Relaxed structures from a DFT study of CH3N(CH2)CH2CHN(CH3)CH3 adsorbed on Co/Si-terminated CoSi(100)

They can include metastable forms and reference structures, such as a clean host or a free molecule. Learned potentials proposed many of the starting structures, and made any amorphous part.

A slab (C6Co48H14N2Si48), relaxed in rev-vdW-DF2 with the first 48 atoms held:
118
Lattice="12.4992 0 0 -3.1248 9.3744 0 0 0 25" pbc="T T F"
Co 0 2.219 6
Co 6.25 2.219 6
Co 3.125 5.344 6
Co 9.374 5.344 6
Co 0 8.469 6
Co 6.25 8.469 6
Si 0.983 0 6.055
Si 7.232 0 6.055
Si 4.107 3.125 6.055
Si 10.357 3.125 6.055
Si 0.983 6.25 6.055
Si 7.232 6.25 6.055
Si 4.687 0.58 6.874
Si 10.937 0.58 6.874
Co 2.468 1.562 6.929
Co 8.718 1.562 6.929
Si 1.562 3.704 6.874
Si 7.812 3.704 6.874
Co -0.657 4.687 6.929
Co 5.593 4.687 6.929
Si -1.562 6.829 6.874
Si 4.687 6.829 6.874
Co 2.468 7.812 6.929
Co 8.718 7.812 6.929
Co 4.687 2.468 8.21
Co 10.937 2.468 8.21
Co 1.562 5.593 8.21
Co 7.812 5.593 8.21
Co -1.562 8.718 8.21
Co 4.687 8.718 8.21
Si 0.58 1.562 8.264
Si 6.829 1.562 8.264
Si 3.704 4.687 8.264
Si 9.954 4.687 8.264
Si 0.58 7.812 8.264
Si 6.829 7.812 8.264
Co 5.344 0 9.139
Co 11.594 0 9.139
Si 3.125 0.983 9.084
Si 9.374 0.983 9.084
Co 2.219 3.125 9.139
Co 8.469 3.125 9.139
Si 0 4.107 9.084
Si 6.25 4.107 9.084
Co -0.906 6.25 9.139
Co 5.344 6.25 9.139
Si 3.125 7.232 9.084
Si 9.374 7.232 9.084
Co 0.013 2.221 10.423
Co 6.262 2.203 10.418
Co 3.134 5.342 10.426
Co 9.382 5.341 10.426
Co 0.017 8.479 10.429
Co 6.269 8.466 10.42
Si 0.987 0.011 10.503
Si 4.106 3.112 10.487
Si 10.354 3.122 10.492
Si 7.234 6.248 10.497
Si 0.986 6.254 10.478
Si 4.115 9.372 10.484
Si 4.711 0.55 11.335
Si 10.943 0.572 11.304
Co 8.741 1.532 11.313
Si 1.574 3.695 11.336
Si 7.809 3.685 11.302
Co 5.605 4.644 11.3
Co -0.656 4.68 11.284
Si -1.565 6.834 11.3
Si 4.711 6.811 11.29
Co 2.49 7.794 11.322
Co 8.74 7.792 11.312
Co 2.463 1.569 11.361
Co 4.704 2.444 12.589
Co 10.994 2.503 12.619
Co 1.589 5.616 12.597
Co 7.847 5.604 12.61
Co 4.755 8.725 12.591
Co -1.505 8.754 12.629
Si 6.834 1.507 12.823
Si 0.614 1.555 12.836
Si 3.716 4.644 12.809
Si 9.966 4.68 12.843
Si 0.6 7.802 12.797
Si 6.871 7.79 12.868
Co 8.445 3.058 13.404
Si 0.03 4.125 13.406
Co -0.931 6.224 13.417
Co 5.344 6.171 13.39
Si 3.262 7.139 13.433
Co 8.462 9.335 13.408
Si 9.476 0.946 13.477
Si 6.325 4.04 13.464
Si 9.463 7.21 13.477
Co 2.274 9.204 13.517
Si 3.217 0.912 13.573
Co 2.182 3.065 13.639
C 1.417 2.627 15.422
N 4.935 0.032 15.518
C 3.65 0.855 15.492
H 4.738 2.73 15.635
N 2.716 3.167 15.572
H 1.294 1.57 15.678
H 6.395 1.578 15.749
H 0.7 7.6 15.666
H 0.618 3.253 15.837
H 2 5.122 15.823
H 3.775 4.953 15.918
C 3.813 2.273 16.019
H 2.903 0.318 16.099
C 6.082 0.646 16.233
C 2.815 4.492 16.199
H 2.407 7.494 16.187
C 1.508 8.124 16.196
H 3.801 9.32 16.17
H 3.839 2.307 17.127
H 1.2 8.314 17.243
H 5.838 0.831 17.296
H 2.754 4.397 17.298

A slab (C6Co48H14N2Si48), relaxed in rev-vdW-DF2 with the first 48 atoms held:
118
Lattice="12.4992 0 0 -3.1248 9.3744 0 0 0 25" pbc="T T F"
Co 0 2.219 6
Co 6.25 2.219 6
Co 3.125 5.344 6
Co 9.374 5.344 6
Co 0 8.469 6
Co 6.25 8.469 6
Si 0.983 0 6.055
Si 7.232 0 6.055
Si 4.107 3.125 6.055
Si 10.357 3.125 6.055
Si 0.983 6.25 6.055
Si 7.232 6.25 6.055
Si 4.687 0.58 6.874
Si 10.937 0.58 6.874
Co 2.468 1.562 6.929
Co 8.718 1.562 6.929
Si 1.562 3.704 6.874
Si 7.812 3.704 6.874
Co -0.657 4.687 6.929
Co 5.593 4.687 6.929
Si -1.562 6.829 6.874
Si 4.687 6.829 6.874
Co 2.468 7.812 6.929
Co 8.718 7.812 6.929
Co 4.687 2.468 8.21
Co 10.937 2.468 8.21
Co 1.562 5.593 8.21
Co 7.812 5.593 8.21
Co -1.562 8.718 8.21
Co 4.687 8.718 8.21
Si 0.58 1.562 8.264
Si 6.829 1.562 8.264
Si 3.704 4.687 8.264
Si 9.954 4.687 8.264
Si 0.58 7.812 8.264
Si 6.829 7.812 8.264
Co 5.344 0 9.139
Co 11.594 0 9.139
Si 3.125 0.983 9.084
Si 9.374 0.983 9.084
Co 2.219 3.125 9.139
Co 8.469 3.125 9.139
Si 0 4.107 9.084
Si 6.25 4.107 9.084
Co -0.906 6.25 9.139
Co 5.344 6.25 9.139
Si 3.125 7.232 9.084
Si 9.374 7.232 9.084
Co 0.02 2.216 10.42
Co 6.268 2.242 10.43
Co 3.138 5.345 10.431
Co 9.383 5.329 10.419
Co 0.007 8.465 10.425
Co 6.264 8.466 10.422
Si 7.237 0.007 10.474
Si 4.111 3.142 10.504
Si 10.364 3.12 10.482
Si 0.977 6.247 10.49
Si 7.229 6.236 10.495
Si -2.14 9.371 10.497
Si 4.682 0.582 11.298
Si 10.962 0.56 11.29
Co 2.487 1.542 11.311
Co 8.742 1.542 11.318
Si 1.568 3.693 11.305
Si 7.847 3.677 11.334
Co -0.642 4.653 11.312
Si -1.566 6.807 11.305
Si 4.691 6.832 11.324
Co 2.466 7.804 11.286
Co 8.738 7.767 11.3
Co 5.579 4.71 11.399
Co 4.739 2.495 12.613
Co 11.002 2.474 12.591
Co 1.596 5.617 12.608
Co 7.832 5.568 12.607
Co -1.526 8.725 12.612
Co 4.713 8.735 12.58
Si 6.851 1.537 12.79
Si 9.958 4.627 12.827
Si 3.723 4.696 12.846
Si 0.59 7.801 12.849
Si 6.863 7.765 12.809
Si 0.622 1.542 12.862
Si 9.515 0.88 13.435
Co 2.216 3.086 13.413
Co -0.933 6.179 13.405
Si 3.123 7.24 13.424
Co 2.193 9.346 13.418
Co 8.476 9.298 13.386
Si 3.212 0.96 13.478
Co 8.519 2.94 13.517
Si 6.347 4.022 13.532
Si 0.094 4.064 13.478
Si 9.448 7.167 13.478
Co 5.286 6.323 13.656
C 6.646 3.816 15.449
C 5.487 7.263 15.375
N 7.998 3.116 15.514
N 5.365 5.88 15.636
H 6.476 7.69 15.583
H 7.089 1.208 15.707
H 9.256 4.832 15.706
H 7.437 5.801 15.715
H 4.651 7.883 15.712
H 5.901 3.148 15.909
H 3.943 4.359 16.031
H 3.29 6.01 15.991
H 9.992 3.282 16.146
C 6.597 5.193 16.08
C 7.829 1.829 16.231
C 9.069 3.875 16.207
H 8.79 1.296 16.252
C 4.146 5.402 16.311
H 6.612 5.187 17.187
H 7.488 2.016 17.268
H 8.815 4.045 17.271
H 4.272 5.48 17.405

A slab (C6Co48H14N2Si48), relaxed in rev-vdW-DF2 with the first 48 atoms held:
118
Lattice="12.4992 0 0 -3.1248 9.3744 0 0 0 25" pbc="T T F"
Co 0 2.219 6
Co 6.25 2.219 6
Co 3.125 5.344 6
Co 9.374 5.344 6
Co 0 8.469 6
Co 6.25 8.469 6
Si 0.983 0 6.055
Si 7.232 0 6.055
Si 4.107 3.125 6.055
Si 10.357 3.125 6.055
Si 0.983 6.25 6.055
Si 7.232 6.25 6.055
Si 4.687 0.58 6.874
Si 10.937 0.58 6.874
Co 2.468 1.562 6.929
Co 8.718 1.562 6.929
Si 1.562 3.704 6.874
Si 7.812 3.704 6.874
Co -0.657 4.687 6.929
Co 5.593 4.687 6.929
Si -1.562 6.829 6.874
Si 4.687 6.829 6.874
Co 2.468 7.812 6.929
Co 8.718 7.812 6.929
Co 4.687 2.468 8.21
Co 10.937 2.468 8.21
Co 1.562 5.593 8.21
Co 7.812 5.593 8.21
Co -1.562 8.718 8.21
Co 4.687 8.718 8.21
Si 0.58 1.562 8.264
Si 6.829 1.562 8.264
Si 3.704 4.687 8.264
Si 9.954 4.687 8.264
Si 0.58 7.812 8.264
Si 6.829 7.812 8.264
Co 5.344 0 9.139
Co 11.594 0 9.139
Si 3.125 0.983 9.084
Si 9.374 0.983 9.084
Co 2.219 3.125 9.139
Co 8.469 3.125 9.139
Si 0 4.107 9.084
Si 6.25 4.107 9.084
Co -0.906 6.25 9.139
Co 5.344 6.25 9.139
Si 3.125 7.232 9.084
Si 9.374 7.232 9.084
Co 0.01 2.232 10.432
Co 6.263 2.213 10.426
Co 3.143 5.344 10.418
Co 9.387 5.342 10.431
Co 0.02 8.464 10.418
Co 6.262 8.468 10.428
Si 0.983 0.006 10.473
Si 7.234 0 10.494
Si 4.111 3.112 10.499
Si 10.354 3.136 10.507
Si 7.229 6.244 10.496
Si 0.991 6.251 10.484
Si 4.717 0.553 11.314
Si 10.937 0.584 11.308
Co 2.48 1.522 11.305
Co 8.732 1.536 11.32
Si 1.587 3.698 11.278
Si 7.817 3.687 11.309
Co 5.61 4.648 11.319
Si -1.553 6.829 11.316
Si 4.697 6.81 11.308
Co 2.494 7.787 11.316
Co 8.725 7.8 11.289
Co -0.667 4.722 11.354
Co 4.704 2.436 12.615
Co 10.979 2.508 12.632
Co 1.62 5.595 12.593
Co 7.863 5.611 12.617
Co -1.527 8.724 12.573
Co 4.731 8.732 12.608
Si 0.612 1.531 12.845
Si 0.607 7.783 12.782
Si 6.858 7.809 12.846
Si 6.841 1.513 12.873
Si 3.754 4.657 12.885
Si 9.993 4.692 12.876
Co 2.228 3.061 13.358
Co 8.453 3.078 13.414
Si 0.127 4.024 13.392
Co 5.356 6.188 13.403
Si 9.406 7.232 13.417
Co 8.455 9.341 13.424
Si 3.188 0.873 13.509
Si 9.462 0.954 13.488
Si 6.334 4.044 13.479
Si 3.242 7.165 13.487
Co 2.224 9.219 13.512
Co -0.871 6.268 13.687
C -0.195 7.222 15.305
C 4.787 0.17 15.398
N 3.278 0.391 15.446
H 0.879 7.053 15.445
H -1.685 8.782 15.619
H 5.253 1.111 15.726
N -0.931 6.062 15.726
H 0.847 4.931 15.925
C -0.634 8.563 15.869
H 3.394 2.429 15.963
H 9.676 7.011 15.965
H 1.925 8.755 16.122
C 2.89 1.52 16.321
H 1.8 1.666 16.262
H 9.714 5.268 16.307
H -0.658 4.066 16.36
C -0.13 5.029 16.413
C 10.273 6.209 16.413
H -0.538 8.511 16.976
H 3.19 1.312 17.362
H 0.008 5.313 17.473
H -2.067 6.421 17.486

A slab (C6Co48H14N2Si48), relaxed in rev-vdW-DF2 with the first 48 atoms held:
118
Lattice="12.4992 0 0 -3.1248 9.3744 0 0 0 25" pbc="T T F"
Co 0 2.219 6
Co 6.25 2.219 6
Co 3.125 5.344 6
Co 9.374 5.344 6
Co 0 8.469 6
Co 6.25 8.469 6
Si 0.983 0 6.055
Si 7.232 0 6.055
Si 4.107 3.125 6.055
Si 10.357 3.125 6.055
Si 0.983 6.25 6.055
Si 7.232 6.25 6.055
Si 4.687 0.58 6.874
Si 10.937 0.58 6.874
Co 2.468 1.562 6.929
Co 8.718 1.562 6.929
Si 1.562 3.704 6.874
Si 7.812 3.704 6.874
Co -0.657 4.687 6.929
Co 5.593 4.687 6.929
Si -1.562 6.829 6.874
Si 4.687 6.829 6.874
Co 2.468 7.812 6.929
Co 8.718 7.812 6.929
Co 4.687 2.468 8.21
Co 10.937 2.468 8.21
Co 1.562 5.593 8.21
Co 7.812 5.593 8.21
Co -1.562 8.718 8.21
Co 4.687 8.718 8.21
Si 0.58 1.562 8.264
Si 6.829 1.562 8.264
Si 3.704 4.687 8.264
Si 9.954 4.687 8.264
Si 0.58 7.812 8.264
Si 6.829 7.812 8.264
Co 5.344 0 9.139
Co 11.594 0 9.139
Si 3.125 0.983 9.084
Si 9.374 0.983 9.084
Co 2.219 3.125 9.139
Co 8.469 3.125 9.139
Si 0 4.107 9.084
Si 6.25 4.107 9.084
Co -0.906 6.25 9.139
Co 5.344 6.25 9.139
Si 3.125 7.232 9.084
Si 9.374 7.232 9.084
Co 0.012 2.22 10.427
Co 6.257 2.213 10.425
Co 3.142 5.342 10.42
Co 9.396 5.362 10.425
Co 0.014 8.455 10.418
Co 6.264 8.471 10.428
Si 4.107 3.122 10.495
Si 10.362 3.134 10.481
Si 0.991 6.246 10.486
Si 7.234 6.263 10.492
Si -2.142 9.367 10.485
Si 4.105 9.371 10.494
Si 4.686 0.56 11.303
Si 10.953 0.579 11.329
Co 2.479 1.522 11.3
Co 8.722 1.55 11.292
Si 1.582 3.688 11.297
Si 7.807 3.7 11.294
Co -0.635 4.675 11.333
Co 5.605 4.665 11.307
Si -1.528 6.802 11.329
Si 4.694 6.819 11.304
Co 2.491 7.78 11.315
Co 8.705 7.831 11.374
Co 4.727 2.481 12.609
Co 10.963 2.481 12.592
Co 1.623 5.601 12.601
Co 7.86 5.611 12.584
Co -1.536 8.693 12.586
Co 4.738 8.746 12.619
Si 0.602 1.518 12.836
Si 6.846 1.553 12.85
Si 9.982 4.667 12.799
Si 0.589 7.758 12.822
Si 6.856 7.81 12.838
Si 3.745 4.668 12.867
Si 9.411 0.99 13.42
Co 2.217 3.052 13.393
Co 8.448 3.096 13.409
Co 5.344 6.211 13.409
Co 2.197 9.309 13.405
Si 3.205 0.929 13.461
Si 0.126 4.021 13.464
Si 6.34 4.084 13.47
Co -0.868 6.1 13.536
Si 3.224 7.191 13.479
Si 9.459 7.17 13.503
Co 8.485 9.348 13.66
C 12.241 0.643 15.392
C 9.588 6.736 15.383
H 9.111 5.748 15.451
N -1.425 6.455 15.535
H -0.848 8.487 15.453
H 0.798 0.501 15.635
H 11.846 1.62 15.692
N 8.27 8.917 15.682
H 9.764 0.851 16.012
H 10.762 4.423 16.04
H 0.419 7.364 15.984
C -0.652 7.596 16.061
H 6.24 8.485 16.107
C 8.867 7.686 16.328
C -1.209 5.299 16.438
C 6.996 9.245 16.354
H -0.134 5.079 16.489
H 8.006 7.153 16.753
H -0.899 7.796 17.121
H 9.488 8.03 17.173
H 7.149 9.28 17.447
H -1.584 5.528 17.455

A slab (C6Co48H14N2Si48), relaxed in rev-vdW-DF2 with the first 48 atoms held:
118
Lattice="12.4992 0 0 -3.1248 9.3744 0 0 0 25" pbc="T T F"
Co 0 2.219 6
Co 6.25 2.219 6
Co 3.125 5.344 6
Co 9.374 5.344 6
Co 0 8.469 6
Co 6.25 8.469 6
Si 0.983 0 6.055
Si 7.232 0 6.055
Si 4.107 3.125 6.055
Si 10.357 3.125 6.055
Si 0.983 6.25 6.055
Si 7.232 6.25 6.055
Si 4.687 0.58 6.874
Si 10.937 0.58 6.874
Co 2.468 1.562 6.929
Co 8.718 1.562 6.929
Si 1.562 3.704 6.874
Si 7.812 3.704 6.874
Co -0.657 4.687 6.929
Co 5.593 4.687 6.929
Si -1.562 6.829 6.874
Si 4.687 6.829 6.874
Co 2.468 7.812 6.929
Co 8.718 7.812 6.929
Co 4.687 2.468 8.21
Co 10.937 2.468 8.21
Co 1.562 5.593 8.21
Co 7.812 5.593 8.21
Co -1.562 8.718 8.21
Co 4.687 8.718 8.21
Si 0.58 1.562 8.264
Si 6.829 1.562 8.264
Si 3.704 4.687 8.264
Si 9.954 4.687 8.264
Si 0.58 7.812 8.264
Si 6.829 7.812 8.264
Co 5.344 0 9.139
Co 11.594 0 9.139
Si 3.125 0.983 9.084
Si 9.374 0.983 9.084
Co 2.219 3.125 9.139
Co 8.469 3.125 9.139
Si 0 4.107 9.084
Si 6.25 4.107 9.084
Co -0.906 6.25 9.139
Co 5.344 6.25 9.139
Si 3.125 7.232 9.084
Si 9.374 7.232 9.084
Co 0.01 2.22 10.431
Co 6.263 2.22 10.421
Co 3.13 5.338 10.419
Co 9.393 5.34 10.427
Co 0.01 8.463 10.429
Co 6.26 8.487 10.42
Si 0.981 -0.001 10.497
Si 7.23 0 10.5
Si 4.11 3.111 10.49
Si 10.355 3.125 10.499
Si 0.985 6.245 10.505
Si 7.23 6.247 10.481
Si 4.698 0.561 11.306
Si 10.938 0.574 11.316
Co 2.489 1.534 11.31
Co 8.723 1.555 11.347
Si 1.571 3.702 11.309
Si 7.825 3.676 11.327
Co -0.631 4.659 11.321
Co 5.608 4.654 11.286
Si -1.558 6.814 11.313
Si 4.689 6.824 11.285
Co 2.479 7.776 11.318
Co 8.731 7.785 11.301
Co 4.757 2.485 12.616
Co 10.97 2.489 12.624
Co 1.637 5.633 12.647
Co 7.843 5.583 12.57
Co -1.521 8.734 12.614
Co 4.711 8.719 12.609
Si 9.959 4.647 12.835
Si 3.754 4.68 12.801
Si 6.861 7.798 12.813
Si 0.609 1.548 12.851
Si 6.876 1.536 12.865
Si 0.602 7.785 12.85
Co 2.226 3.076 13.405
Co 5.419 6.147 13.363
Co -0.93 6.187 13.426
Co 2.226 9.299 13.404
Co 8.455 9.319 13.413
Si 3.23 0.94 13.463
Si 9.456 0.936 13.527
Si 0.106 4.071 13.48
Si 6.304 4.075 13.546
Si 9.443 7.182 13.475
Co 8.437 3.043 13.574
Si 3.298 7.15 13.607
C 5.274 6.375 15.306
C 7.873 3.636 15.418
N 6.371 3.991 15.495
H 3.155 4.662 15.481
H 5.765 7.337 15.52
H 5.901 1.937 15.608
H 8.442 4.548 15.646
N 3.79 6.672 15.61
H 4.548 3.021 15.992
H 4.147 8.703 16.046
C 5.628 2.873 16.114
C 3.015 5.537 16.133
H 1.946 5.794 16.123
H 8.078 2.868 16.18
C 6.03 5.326 16.156
H 7 5.78 16.399
C 3.626 7.845 16.494
H 2.555 8.083 16.579
H 5.535 5.092 17.114
H 5.889 2.806 17.184
H 3.323 5.291 17.163
H 4.044 7.638 17.494
